Relaxed structures from a DFT study of Pt(CH3)2(cod) adsorbed on Si-terminated PtSi(011) (axes b < a < c)

They can include metastable forms and reference structures, such as a clean host or a free molecule. Learned potentials proposed many of the starting structures, and made any amorphous part.

A slab (C10H18Pt49Si48), relaxed in rev-vdW-DF2 with the first 48 atoms held:
125
Lattice="13.2958 0 0 -5.9615 11.8844 0 0 0 27.5" pbc="T T F"
Si 6.135 1.099 6
Si 12.101 1.52 6
Si 1.321 4.07 6
Si 7.286 4.491 6
Si -3.494 7.041 6
Si 2.472 7.462 6
Si 4.988 10.012 6
Si -2.342 10.433 6
Pt 3.877 0.831 6.859
Pt 8.06 2.352 6.859
Pt -0.938 3.802 6.859
Pt 3.245 5.323 6.859
Pt 7.544 6.773 6.859
Pt -1.569 8.294 6.859
Pt 2.729 9.744 6.859
Pt 6.912 11.265 6.859
Pt 10.164 0.376 7.21
Pt 1.167 1.826 7.21
Pt 5.35 3.347 7.21
Pt 9.648 4.797 7.21
Pt 0.535 6.318 7.21
Pt 4.834 7.768 7.21
Pt -4.279 9.289 7.21
Pt 0.019 10.739 7.21
Si 7.906 0.108 8.069
Si 10.422 2.658 8.069
Si 3.091 3.079 8.069
Si 5.607 5.629 8.069
Si -1.723 6.051 8.069
Si 0.793 8.601 8.069
Si 6.758 9.022 8.069
Si -4.021 11.572 8.069
Si 4.608 0.151 9.099
Si 7.124 2.701 9.099
Si -0.206 3.122 9.099
Si 2.31 5.672 9.099
Si 8.275 6.093 9.099
Si -2.505 8.643 9.099
Si 3.461 9.065 9.099
Si 5.977 11.615 9.099
Pt 0.567 0.984 9.958
Pt 4.866 2.433 9.958
Pt 9.049 3.955 9.958
Pt 0.051 5.405 9.958
Pt 4.234 6.926 9.958
Pt 8.533 8.376 9.958
Pt -0.58 9.897 9.958
Pt 3.719 11.347 9.958
Pt 2.138 3.448 10.25
Pt 6.95 0.471 10.252
Pt 11.174 1.967 10.262
Pt 6.36 4.939 10.266
Pt -2.679 6.415 10.264
Pt 1.543 7.91 10.266
Pt 5.803 9.382 10.263
Pt -3.261 10.88 10.273
Si 2.874 1.297 11.107
Si 8.939 1.64 11.111
Si -1.973 4.271 11.122
Si 4.124 4.62 11.119
Si 6.51 7.241 11.122
Si -0.691 7.585 11.121
Si 1.695 10.213 11.113
Si 7.796 10.55 11.099
Si -0.445 1.218 12.302
Si 5.51 1.644 12.304
Si 8.033 4.198 12.292
Si 0.712 4.614 12.276
Si 3.221 7.162 12.288
Si 9.176 7.59 12.294
Si -1.611 10.134 12.291
Si 4.369 10.562 12.281
Pt 1.546 2.413 12.961
Pt 10.015 5.405 13.041
Pt 0.892 6.92 13.043
Pt 5.19 8.377 13.037
Pt 0.384 11.327 13.005
Pt 10.532 0.982 13.055
Pt 5.699 3.95 13.057
Pt -3.94 9.889 13.097
Pt 3.579 0.412 13.227
Pt 7.834 1.898 13.185
Pt -1.242 3.401 13.203
Pt 3.013 4.877 13.21
Pt 7.222 6.362 13.205
Pt -1.813 7.851 13.198
Pt 2.414 9.335 13.197
Pt 6.684 10.809 13.17
Si 1.322 0.207 14.141
Si 7.456 8.653 14.141
Si 3.772 2.732 14.161
Si 9.775 3.148 14.158
Si -1.01 5.696 14.16
Si 4.939 6.117 14.159
Si 0.134 9.082 14.171
Si 2.658 11.621 14.152
H 6.511 2.151 15.597
H 6.266 0.408 15.908
H 1.291 2.614 15.915
H -3.084 10.162 15.937
C 0.941 0.5 15.987
H -0.151 0.711 16.01
Pt 3.845 1.633 16.147
C 5.983 1.421 16.234
H 7.867 10.302 16.43
C 1.694 1.751 16.473
H 5.05 3.991 16.625
H 3.267 4.185 16.803
C -4.804 11.12 16.834
C -3.367 10.592 16.913
C 4.129 3.54 17.015
H -1.256 11.11 17.148
H 6.319 1.573 17.275
C -2.255 11.514 17.349
H -3.355 9.735 17.616
H -5.204 11.307 17.843
C 1.479 2.026 17.97
H 1.694 3.09 18.149
H 4.224 3.363 18.093
H 0.416 1.883 18.245
C 3.641 0.671 18.263
H 4.589 0.993 18.703
C 2.38 1.189 18.919
H 1.821 0.332 19.33
H 2.662 1.805 19.786

A slab (C10H18Pt49Si48), relaxed in rev-vdW-DF2 with the first 48 atoms held:
125
Lattice="13.2958 0 0 -5.9615 11.8844 0 0 0 27.5" pbc="T T F"
Si 6.135 1.099 6
Si 12.101 1.52 6
Si 1.321 4.07 6
Si 7.286 4.491 6
Si -3.494 7.041 6
Si 2.472 7.462 6
Si 4.988 10.012 6
Si -2.342 10.433 6
Pt 3.877 0.831 6.859
Pt 8.06 2.352 6.859
Pt -0.938 3.802 6.859
Pt 3.245 5.323 6.859
Pt 7.544 6.773 6.859
Pt -1.569 8.294 6.859
Pt 2.729 9.744 6.859
Pt 6.912 11.265 6.859
Pt 10.164 0.376 7.21
Pt 1.167 1.826 7.21
Pt 5.35 3.347 7.21
Pt 9.648 4.797 7.21
Pt 0.535 6.318 7.21
Pt 4.834 7.768 7.21
Pt -4.279 9.289 7.21
Pt 0.019 10.739 7.21
Si 7.906 0.108 8.069
Si 10.422 2.658 8.069
Si 3.091 3.079 8.069
Si 5.607 5.629 8.069
Si -1.723 6.051 8.069
Si 0.793 8.601 8.069
Si 6.758 9.022 8.069
Si -4.021 11.572 8.069
Si 4.608 0.151 9.099
Si 7.124 2.701 9.099
Si -0.206 3.122 9.099
Si 2.31 5.672 9.099
Si 8.275 6.093 9.099
Si -2.505 8.643 9.099
Si 3.461 9.065 9.099
Si 5.977 11.615 9.099
Pt 0.567 0.984 9.958
Pt 4.866 2.433 9.958
Pt 9.049 3.955 9.958
Pt 0.051 5.405 9.958
Pt 4.234 6.926 9.958
Pt 8.533 8.376 9.958
Pt -0.58 9.897 9.958
Pt 3.719 11.347 9.958
Pt 6.949 0.47 10.262
Pt 11.172 1.972 10.252
Pt 2.135 3.444 10.273
Pt 6.36 4.944 10.269
Pt -2.681 6.413 10.259
Pt 1.547 7.91 10.266
Pt 5.8 9.382 10.277
Pt -3.255 10.877 10.257
Si 2.849 1.301 11.118
Si 8.934 1.644 11.112
Si -1.97 4.271 11.118
Si 4.128 4.613 11.123
Si 6.511 7.243 11.124
Si -0.686 7.579 11.11
Si 1.694 10.212 11.122
Si 7.798 10.559 11.067
Si -0.44 1.217 12.286
Si 5.522 1.655 12.289
Si 8.042 4.202 12.292
Si 0.715 4.603 12.288
Si 3.235 7.16 12.295
Si 9.188 7.585 12.306
Si -1.6 10.142 12.283
Si 4.368 10.534 12.274
Pt 10.521 0.977 13.001
Pt 5.722 3.962 13.045
Pt 10.026 5.398 13.043
Pt 0.903 6.918 13.043
Pt -3.935 9.893 13.029
Pt 0.381 11.343 13.033
Pt 1.526 2.395 13.072
Pt 5.21 8.347 13.109
Pt 6.679 10.805 13.129
Pt 3.574 0.434 13.205
Pt 7.821 1.901 13.195
Pt -1.243 3.39 13.203
Pt 3.006 4.852 13.202
Pt 7.248 6.392 13.213
Pt -1.79 7.847 13.185
Pt 2.428 9.332 13.204
Si 4.944 6.093 14.143
Si 1.304 0.116 14.152
Si 3.811 2.708 14.17
Si 9.768 3.126 14.16
Si -0.995 5.682 14.155
Si 7.465 8.731 14.231
Si 0.149 9.09 14.157
Si 2.646 11.633 14.151
H 5.626 11.623 15.295
H -2.955 8.443 15.736
H 9.443 6.883 15.764
H -0.486 1.675 15.971
C 1.092 0.192 16.055
C -3.736 7.862 16.246
H 1.842 0.982 16.293
H 7.205 6.211 16.272
H -3.367 10.588 16.405
C 5.866 11.709 16.372
C -0.26 0.748 16.529
Pt 7.806 8.915 16.485
H 5.068 9.683 16.536
H 5.729 7.13 16.693
C -4.408 10.773 16.722
H 10.94 0.336 16.799
C 6.818 7.054 16.863
C 5.861 10.322 16.943
H -3.449 7.709 17.305
H -0.155 1.068 17.579
H 6.986 6.819 17.93
C 6.488 9.876 18.087
C -4.428 10.866 18.263
H 6.096 8.961 18.541
H -3.994 11.824 18.611
H -3.765 10.078 18.657
C 7.461 10.69 18.92
H 7.012 11.674 19.125
H 7.582 10.199 19.896

A slab (C10H18Pt49Si48), relaxed in rev-vdW-DF2 with the first 48 atoms held:
125
Lattice="13.2958 0 0 -5.9615 11.8844 0 0 0 27.5" pbc="T T F"
Si 6.135 1.099 6
Si 12.101 1.52 6
Si 1.321 4.07 6
Si 7.286 4.491 6
Si -3.494 7.041 6
Si 2.472 7.462 6
Si 4.988 10.012 6
Si -2.342 10.433 6
Pt 3.877 0.831 6.859
Pt 8.06 2.352 6.859
Pt -0.938 3.802 6.859
Pt 3.245 5.323 6.859
Pt 7.544 6.773 6.859
Pt -1.569 8.294 6.859
Pt 2.729 9.744 6.859
Pt 6.912 11.265 6.859
Pt 10.164 0.376 7.21
Pt 1.167 1.826 7.21
Pt 5.35 3.347 7.21
Pt 9.648 4.797 7.21
Pt 0.535 6.318 7.21
Pt 4.834 7.768 7.21
Pt -4.279 9.289 7.21
Pt 0.019 10.739 7.21
Si 7.906 0.108 8.069
Si 10.422 2.658 8.069
Si 3.091 3.079 8.069
Si 5.607 5.629 8.069
Si -1.723 6.051 8.069
Si 0.793 8.601 8.069
Si 6.758 9.022 8.069
Si -4.021 11.572 8.069
Si 4.608 0.151 9.099
Si 7.124 2.701 9.099
Si -0.206 3.122 9.099
Si 2.31 5.672 9.099
Si 8.275 6.093 9.099
Si -2.505 8.643 9.099
Si 3.461 9.065 9.099
Si 5.977 11.615 9.099
Pt 0.567 0.984 9.958
Pt 4.866 2.433 9.958
Pt 9.049 3.955 9.958
Pt 0.051 5.405 9.958
Pt 4.234 6.926 9.958
Pt 8.533 8.376 9.958
Pt -0.58 9.897 9.958
Pt 3.719 11.347 9.958
Pt 6.948 0.471 10.258
Pt 11.179 1.966 10.264
Pt 2.126 3.443 10.259
Pt 6.364 4.94 10.273
Pt -2.677 6.411 10.266
Pt 1.546 7.913 10.253
Pt 5.804 9.384 10.272
Pt -3.267 10.883 10.267
Si 2.838 1.304 11.108
Si 8.947 1.635 11.108
Si -1.967 4.268 11.121
Si 4.116 4.623 11.091
Si 6.517 7.243 11.126
Si -0.688 7.582 11.11
Si 1.698 10.215 11.114
Si 7.796 10.554 11.12
Si -0.418 1.209 12.297
Si 5.528 1.64 12.3
Si 8.037 4.2 12.278
Si 0.737 4.591 12.284
Si 3.242 7.159 12.296
Si 9.2 7.581 12.283
Si -1.57 10.126 12.281
Si 4.392 10.546 12.294
Pt 10.545 0.978 13.04
Pt 5.697 3.943 13.04
Pt 10.023 5.391 13.039
Pt 0.903 6.912 12.999
Pt -3.895 9.886 13.039
Pt 1.561 2.408 13.091
Pt 5.203 8.343 13.073
Pt 0.397 11.343 13.054
Pt 3.577 0.419 13.177
Pt 7.841 1.901 13.18
Pt -1.217 3.388 13.195
Pt 3.04 4.879 13.184
Pt 7.249 6.375 13.22
Pt -1.794 7.834 13.196
Pt 2.425 9.337 13.193
Pt 6.692 10.797 13.203
Si 9.798 3.138 14.15
Si 1.302 0.157 14.162
Si 3.802 2.736 14.166
Si -0.997 5.681 14.152
Si 5.008 6.078 14.218
Si 7.503 8.658 14.154
Si 0.144 9.07 14.156
Si 2.677 11.628 14.157
H 6.765 2.926 15.341
H 2.663 7.578 15.734
H 1.806 6 15.797
H 5.502 1.047 16.033
C 3.928 2.529 16.069
H 4.965 8.379 16.079
H 3.19 1.713 16.243
C 2.601 6.609 16.245
C 6.483 2.904 16.409
H 7.214 4.966 16.443
Pt 4.42 5.639 16.39
H 2.342 3.907 16.498
C 5.272 1.984 16.573
H 6.457 7.527 16.584
C 5.361 7.561 16.696
C 3.403 3.792 16.776
H 7.354 2.432 16.908
C 6.444 4.324 16.887
H 2.373 6.776 17.315
H 5.149 1.686 17.626
H 5.113 7.772 17.751
C 5.8 4.809 18.008
C 3.486 3.7 18.314
H 6.161 5.758 18.413
H 3.133 2.714 18.672
H 2.784 4.441 18.73
C 4.899 3.983 18.909
H 5.414 3.037 19.139
H 4.786 4.511 19.867

A slab (C10H18Pt49Si48), relaxed in rev-vdW-DF2 with the first 48 atoms held:
125
Lattice="13.2958 0 0 -5.9615 11.8844 0 0 0 27.5" pbc="T T F"
Si 6.135 1.099 6
Si 12.101 1.52 6
Si 1.321 4.07 6
Si 7.286 4.491 6
Si -3.494 7.041 6
Si 2.472 7.462 6
Si 4.988 10.012 6
Si -2.342 10.433 6
Pt 3.877 0.831 6.859
Pt 8.06 2.352 6.859
Pt -0.938 3.802 6.859
Pt 3.245 5.323 6.859
Pt 7.544 6.773 6.859
Pt -1.569 8.294 6.859
Pt 2.729 9.744 6.859
Pt 6.912 11.265 6.859
Pt 10.164 0.376 7.21
Pt 1.167 1.826 7.21
Pt 5.35 3.347 7.21
Pt 9.648 4.797 7.21
Pt 0.535 6.318 7.21
Pt 4.834 7.768 7.21
Pt -4.279 9.289 7.21
Pt 0.019 10.739 7.21
Si 7.906 0.108 8.069
Si 10.422 2.658 8.069
Si 3.091 3.079 8.069
Si 5.607 5.629 8.069
Si -1.723 6.051 8.069
Si 0.793 8.601 8.069
Si 6.758 9.022 8.069
Si -4.021 11.572 8.069
Si 4.608 0.151 9.099
Si 7.124 2.701 9.099
Si -0.206 3.122 9.099
Si 2.31 5.672 9.099
Si 8.275 6.093 9.099
Si -2.505 8.643 9.099
Si 3.461 9.065 9.099
Si 5.977 11.615 9.099
Pt 0.567 0.984 9.958
Pt 4.866 2.433 9.958
Pt 9.049 3.955 9.958
Pt 0.051 5.405 9.958
Pt 4.234 6.926 9.958
Pt 8.533 8.376 9.958
Pt -0.58 9.897 9.958
Pt 3.719 11.347 9.958
Pt 6.949 0.471 10.258
Pt 11.179 1.966 10.264
Pt 2.126 3.443 10.26
Pt 6.363 4.941 10.273
Pt -2.677 6.411 10.266
Pt 1.546 7.913 10.252
Pt 5.805 9.384 10.271
Pt -3.267 10.883 10.267
Si 2.838 1.304 11.108
Si 8.947 1.636 11.108
Si -1.967 4.268 11.121
Si 4.115 4.623 11.094
Si 6.517 7.244 11.127
Si -0.689 7.583 11.11
Si 1.698 10.215 11.114
Si 7.796 10.554 11.12
Si -0.417 1.21 12.297
Si 5.527 1.643 12.3
Si 8.035 4.201 12.278
Si 0.738 4.591 12.285
Si 3.241 7.16 12.295
Si 9.197 7.582 12.284
Si -1.571 10.127 12.28
Si 4.391 10.548 12.293
Pt 10.546 0.979 13.041
Pt 5.696 3.945 13.042
Pt 10.022 5.393 13.039
Pt 0.902 6.914 12.995
Pt -3.896 9.887 13.04
Pt 1.563 2.409 13.093
Pt 5.202 8.347 13.069
Pt 0.397 11.344 13.054
Pt 3.577 0.419 13.176
Pt 7.841 1.902 13.18
Pt -1.216 3.388 13.195
Pt 3.041 4.881 13.191
Pt 7.247 6.377 13.223
Pt -1.795 7.836 13.196
Pt 2.423 9.338 13.193
Pt 6.692 10.799 13.203
Si 9.798 3.139 14.148
Si -0.999 5.682 14.149
Si 1.302 0.158 14.162
Si 3.804 2.735 14.168
Si 5.004 6.089 14.218
Si 7.502 8.66 14.157
Si 0.143 9.072 14.155
Si 2.677 11.629 14.157
H 6.772 2.978 15.341
H 2.56 7.529 15.725
H 1.737 5.932 15.791
H 5.546 1.076 16.032
H 4.842 8.389 16.05
C 3.938 2.522 16.069
H 3.22 1.689 16.245
C 2.521 6.559 16.235
C 6.487 2.954 16.408
H 7.174 5.032 16.436
Pt 4.364 5.632 16.374
H 2.321 3.862 16.503
C 5.296 2.009 16.571
H 6.353 7.582 16.569
C 5.256 7.583 16.67
C 3.385 3.772 16.779
H 7.366 2.502 16.912
C 6.415 4.375 16.879
H 2.293 6.718 17.307
H 5.18 1.709 17.625
H 4.99 7.783 17.722
C 5.759 4.849 17.997
C 3.475 3.684 18.316
H 6.098 5.808 18.4
H 3.147 2.689 18.676
H 2.755 4.407 18.733
C 4.881 4.005 18.906
H 5.421 3.074 19.139
H 4.758 4.535 19.861
